Relaxed surfaces of CdCa3O4 (C2/m)

Miller indices refer to the conventional cell with roughly a = 11.2 Å, b = 3.4 Å, c = 5.8 Å, beta = 100.0°. A slab's termination, or an adsorbate's site, needn't be the most stable one. Unless it was free, the lattice is the bulk crystal's, which may come from another functional.

A (31-1) slab (15 Ca, 5 Cd and 20 O atoms), relaxed in r2SCAN:
40
Lattice="6.746 0 0 -3.3741 6.7386 0 0 0 24.5765" pbc="T T F"
Ca 5.058 1.634 7.537
Ca 1.68 1.708 7.518
Ca -1.698 5.048 7.522
O 3.358 6.723 7.544
O -0.008 3.351 7.556
O 3.366 3.356 7.556
Cd 1.672 5.045 7.618
O -0.013 6.736 7.555
Cd 0.004 0.005 9.897
Ca 3.372 0.002 9.907
O 1.698 1.696 9.861
O 5.04 1.703 9.884
Ca 0.009 3.343 9.907
Ca 3.364 3.394 9.896
O -1.669 5.037 9.879
O 1.676 5.045 9.963
O 0.005 0.012 12.291
O 3.394 0.006 12.289
Cd 1.695 1.698 12.288
Ca 5.068 1.698 12.288
O -0.003 3.389 12.287
O 3.386 3.383 12.285
Ca 1.704 5.043 12.307
Ca -1.687 5.091 12.269
O -1.659 5.089 14.613
Ca 0.027 0.001 14.68
Ca 3.382 0.052 14.67
O 1.693 1.7 14.716
O 5.097 1.693 14.693
Ca 0.019 3.394 14.669
Cd 3.386 3.391 14.679
O 1.686 5.097 14.698
O 0.025 0.039 17.02
O 3.399 0.044 17.021
Ca 5.079 1.761 17.039
O 0.029 3.398 17.022
O 3.404 3.41 17.032
Cd -1.655 5.089 16.958
Ca 1.711 1.687 17.059
Ca 1.714 5.086 17.055

A (101) slab (15 Ca, 5 Cd and 20 O atoms), relaxed in r2SCAN:
40
Lattice="3.3819 0 0 0 13.4392 0 0 0 24.6041" pbc="T T F"
Ca 1.691 5.073 7.511
O 0 13.414 7.54
Ca 1.691 1.672 7.56
O 0 3.38 7.55
O 0 6.756 7.574
Cd 1.691 8.398 7.622
O 0 10.053 7.588
Ca 1.691 11.738 7.563
O 1.691 1.706 9.877
Ca 0 3.391 9.901
O 1.691 5.055 9.852
Ca 0 6.726 9.944
Ca 0 10.053 9.926
O 1.691 11.721 9.899
Cd 0 13.424 9.889
O 1.691 8.396 10.014
Ca 1.691 1.668 12.236
O 0 3.361 12.271
Cd 1.691 5.036 12.302
O 0 6.711 12.333
O 0 10.078 12.321
Ca 1.691 11.756 12.302
O 0 13.433 12.283
Ca 1.691 8.404 12.368
O 1.691 1.676 14.59
Ca 0 0.019 14.678
Ca 0 3.346 14.66
Ca 0 6.681 14.703
O 1.691 8.366 14.727
Cd 0 10.087 14.715
O 1.691 11.791 14.705
O 1.691 5.017 14.752
O 0 0.019 17.017
Cd 1.691 1.674 16.982
O 0 3.316 17.031
Ca 1.691 8.4 17.044
Ca 1.691 11.773 17.041
Ca 1.691 4.999 17.093
O 0 6.692 17.054
O 0 10.097 17.064
